Relaxed point defects in Zn4SiTe6 (P-421m)

Each is one defect in a periodic cell, named by the atoms that it adds and removes. Nearby atoms may have rearranged, and its site needn't be the most stable one. Unless it was free, the lattice is the bulk crystal's, which may come from another functional.

One interstitial H atom (HSi8Te48Zn32, charge +1), loosely relaxed in r2SCAN+rVV10:
89
Lattice="12.1678 0 0 0 12.1678 0 0 0 17.2994" pbc="T T T"
Zn 3.033 3.027 0.02
Zn 6.102 6.085 0.014
Zn 12.155 6.073 0.016
Zn 3.042 9.146 0.016
Te 4.554 1.497 1.518
Te 10.626 1.502 1.526
Te 1.534 4.574 1.521
Te 7.63 4.564 1.511
Te 4.543 7.587 1.509
Te 10.625 7.595 1.515
Te 1.521 10.673 1.514
Te 7.611 10.651 1.513
Si 6.093 3.031 2.814
Si 12.165 3.037 2.818
Si 6.08 9.117 2.814
Si 12.159 9.131 2.815
Te 1.552 1.474 4.062
Te 7.641 1.466 4.067
Te 4.525 4.586 4.054
Te 10.6 4.591 4.061
Te 1.548 7.564 4.056
Te 7.635 7.555 4.06
Te 4.516 10.671 4.06
Te 10.593 10.681 4.064
Zn 3.043 3.028 5.592
Zn 9.124 3.027 5.597
Zn 6.069 6.077 5.594
Zn 12.153 6.085 5.593
Zn 3.036 9.11 5.595
Zn 9.108 9.118 5.598
Zn 6.077 12.149 5.598
Zn 12.153 12.165 5.597
Te 4.527 1.477 7.111
Te 10.609 1.481 7.123
Te 1.544 4.585 7.097
Te 7.619 4.577 7.099
Te 4.527 7.567 7.119
Te 10.603 7.567 7.111
Te 1.536 10.66 7.097
Te 7.622 10.663 7.123
Zn 0.002 3.041 8.544
Zn 12.145 9.129 8.549
Zn 6.09 3.016 8.551
Zn 6.072 9.115 8.578
Zn 3.029 6.067 8.672
Zn 9.093 6.079 8.669
Zn 3.038 12.135 8.667
Zn 9.114 12.154 8.699
Te 1.46 1.505 10.125
Te 4.598 4.521 10.134
Te 10.634 4.498 10.122
Te 1.483 7.639 10.133
Te 10.665 10.601 10.149
Te 7.562 1.537 10.153
Te 7.563 7.62 10.156
Te 4.579 10.607 10.155
Zn 11.973 6.199 11.547
Zn 3.156 2.848 11.551
Zn 9.099 3.017 11.683
Zn 6.098 6.056 11.679
Zn 3.018 9.136 11.679
Zn 9.098 9.13 11.667
Zn 6.088 12.14 11.672
Zn 12.143 12.141 11.681
Te 1.685 4.731 12.934
Te 4.62 1.531 13.235
Te 10.668 1.541 13.198
Te 7.569 4.516 13.221
Te 4.619 7.655 13.194
Te 10.657 7.663 13.233
Te 1.477 10.612 13.216
Te 7.561 10.601 13.218
H 0.836 3.888 14.141
Si 9.118 6.074 14.473
Si 3.036 12.154 14.478
Si 9.121 12.156 14.469
Si 3.137 6.177 14.578
Te 1.502 1.548 15.756
Te 7.592 1.526 15.764
Te 4.589 4.531 15.783
Te 10.675 4.542 15.758
Te 1.49 7.629 15.781
Te 7.587 7.61 15.763
Te 4.576 10.625 15.767
Te 10.659 10.629 15.768
Zn 12.145 0.01 17.293
Zn 9.135 3.019 17.293
Zn 9.118 9.125 17.293
Zn 6.085 12.16 17.295

One interstitial H atom (HSi8Te48Zn32, charge -1), loosely relaxed in r2SCAN+rVV10:
89
Lattice="12.1678 0 0 0 12.1678 0 0 0 17.2994" pbc="T T T"
Zn 0.034 0.02 -0.001
Zn 0.015 6.092 0
Zn 9.138 9.139 0.002
Zn 9.051 3.145 0.126
Zn 6.186 6.006 0.124
Te 4.421 1.381 1.314
Te 10.675 1.545 1.505
Te 1.562 4.588 1.501
Te 4.587 7.632 1.504
Te 10.654 7.608 1.527
Te 1.57 10.691 1.544
Te 7.631 10.686 1.505
Te 7.403 4.358 1.675
Si 0.033 3.06 2.82
Si 0.023 9.145 2.812
Si 6.103 9.155 2.821
Si 5.637 2.589 3.227
Te 7.744 1.416 4.112
Te 1.6 1.545 4.112
H 4.785 1.738 4.15
Te 10.628 4.624 4.055
Te 4.462 4.699 4.104
Te 1.585 7.592 4.074
Te 7.67 7.585 4.056
Te 4.588 10.724 4.112
Te 10.637 10.706 4.075
Zn 0.033 0.035 5.606
Zn 9.146 3.059 5.599
Zn 0.021 6.098 5.602
Zn 6.107 6.098 5.596
Zn 9.142 9.145 5.604
Zn 3.078 9.156 5.606
Zn 6.193 0.009 5.676
Zn 3.057 3.15 5.672
Te 4.567 1.52 7.139
Te 10.639 1.51 7.138
Te 7.656 4.61 7.123
Te 4.557 7.592 7.136
Te 10.642 7.595 7.124
Te 1.58 10.701 7.132
Te 1.514 4.624 7.194
Te 7.669 10.634 7.197
Zn 6.11 3.058 8.586
Zn 12.16 3.051 8.629
Zn 0.027 9.147 8.581
Zn 6.098 9.106 8.63
Zn 3.08 0.034 8.715
Zn 9.157 0.009 8.717
Zn 3.056 6.112 8.716
Zn 9.148 6.1 8.704
Te 1.515 1.566 10.177
Te 7.596 1.561 10.165
Te 4.612 4.548 10.16
Te 10.677 4.554 10.186
Te 7.603 7.626 10.19
Te 1.504 7.657 10.171
Te 4.613 10.632 10.174
Te 10.705 10.625 10.17
Zn 0.025 0.011 11.688
Zn 6.117 0.008 11.694
Zn 3.062 3.07 11.693
Zn 9.123 3.061 11.696
Zn 0.013 6.106 11.692
Zn 6.109 6.072 11.697
Zn 3.062 9.141 11.688
Zn 9.156 9.13 11.694
Te 4.615 1.565 13.215
Te 10.691 1.562 13.199
Te 7.583 4.534 13.246
Te 1.5 4.558 13.222
Te 4.614 7.643 13.201
Te 10.687 7.636 13.239
Te 1.499 10.618 13.208
Te 7.605 10.616 13.226
Si 3.054 0.005 14.462
Si 9.16 0.007 14.487
Si 3.059 6.111 14.486
Si 9.138 6.086 14.516
Te 1.486 1.544 15.705
Te 4.591 10.605 15.704
Te 7.654 1.541 15.786
Te 10.648 4.541 15.821
Te 4.594 4.604 15.782
Te 1.511 7.643 15.775
Te 7.594 7.599 15.818
Te 10.694 10.632 15.78
Zn 3.035 3.065 17.221
Zn 6.105 12.156 17.224
Zn 3.062 9.157 17.295

One interstitial H atom (HSi8Te48Zn32, atomic moments summing to 0.6 μB), loosely relaxed in r2SCAN+rVV10:
89
Lattice="12.1678 0 0 0 12.1678 0 0 0 17.2994" pbc="T T T"
Zn 0.016 0.011 0.028
Zn 3.055 9.137 0.031
Te 5.076 2.039 1.07
Te 10.625 1.553 1.487
Te 7.495 4.452 1.508
Te 4.594 7.576 1.489
Te 10.637 7.593 1.517
Te 1.52 4.634 1.561
Te 7.671 10.643 1.561
Te 1.56 10.684 1.556
Si 12.142 3.063 2.814
Si 0.009 9.13 2.812
Si 6.107 9.092 2.815
Si 5.437 2.388 3.534
H 4.461 1.413 4.124
Te 7.667 1.438 4.148
Te 1.56 1.548 4.081
Te 4.485 4.621 4.138
Te 10.565 4.613 4.062
Te 7.657 7.516 4.063
Te 1.559 7.578 4.089
Te 4.592 10.679 4.081
Te 10.623 10.68 4.085
Zn 0.022 0.012 5.602
Zn 6.103 6.076 5.648
Zn 12.143 6.089 5.604
Zn 3.054 9.149 5.605
Zn 9.134 9.096 5.601
Zn 2.97 3.118 5.716
Zn 9.119 3.065 5.651
Zn 6.162 12.086 5.72
Te 4.548 1.498 7.141
Te 10.631 1.492 7.129
Te 4.536 7.586 7.13
Te 10.629 7.584 7.141
Te 1.572 10.7 7.128
Te 1.479 4.633 7.204
Te 7.636 4.595 7.167
Te 7.681 10.596 7.205
Zn 6.084 3.031 8.615
Zn 12.141 3.032 8.636
Zn 0.024 9.144 8.58
Zn 6.083 9.089 8.637
Zn 3.066 0.019 8.72
Zn 9.157 -0.001 8.724
Zn 3.048 6.108 8.728
Zn 9.144 6.095 8.725
Te 1.521 1.569 10.175
Te 7.602 1.556 10.171
Te 10.671 4.544 10.193
Te 4.607 4.55 10.171
Te 7.593 7.62 10.196
Te 1.508 7.669 10.174
Te 4.619 10.642 10.171
Te 10.717 10.628 10.173
Zn 0.045 0.013 11.686
Zn 6.117 0.016 11.701
Zn 3.067 3.065 11.703
Zn 9.126 3.053 11.715
Zn 0.019 6.101 11.677
Zn 6.102 6.074 11.714
Zn 9.152 9.137 11.678
Zn 3.063 9.167 11.683
Te 4.639 1.587 13.234
Te 10.732 1.572 13.198
Te 1.512 4.573 13.214
Te 4.619 7.684 13.195
Te 10.708 7.657 13.202
Te 7.625 10.632 13.214
Te 1.534 10.652 13.236
Te 7.588 4.536 13.262
Si 3.09 0.036 14.495
Si 9.163 6.11 14.473
Si 3.04 6.168 14.453
Si 9.219 12.158 14.456
Te 10.718 4.566 15.73
Te 7.618 7.669 15.727
Te 1.513 1.547 15.778
Te 7.702 1.495 15.763
Te 4.548 4.652 15.758
Te 1.496 7.687 15.769
Te 4.598 10.627 15.782
Te 10.739 10.615 15.771
Zn 2.938 3.17 17.252
Zn 9.132 3.169 17.286
Zn 0.012 6.115 17.277
Zn 6.213 6.089 17.284
Zn 9.159 9.139 17.278
Zn 6.207 12.065 17.255
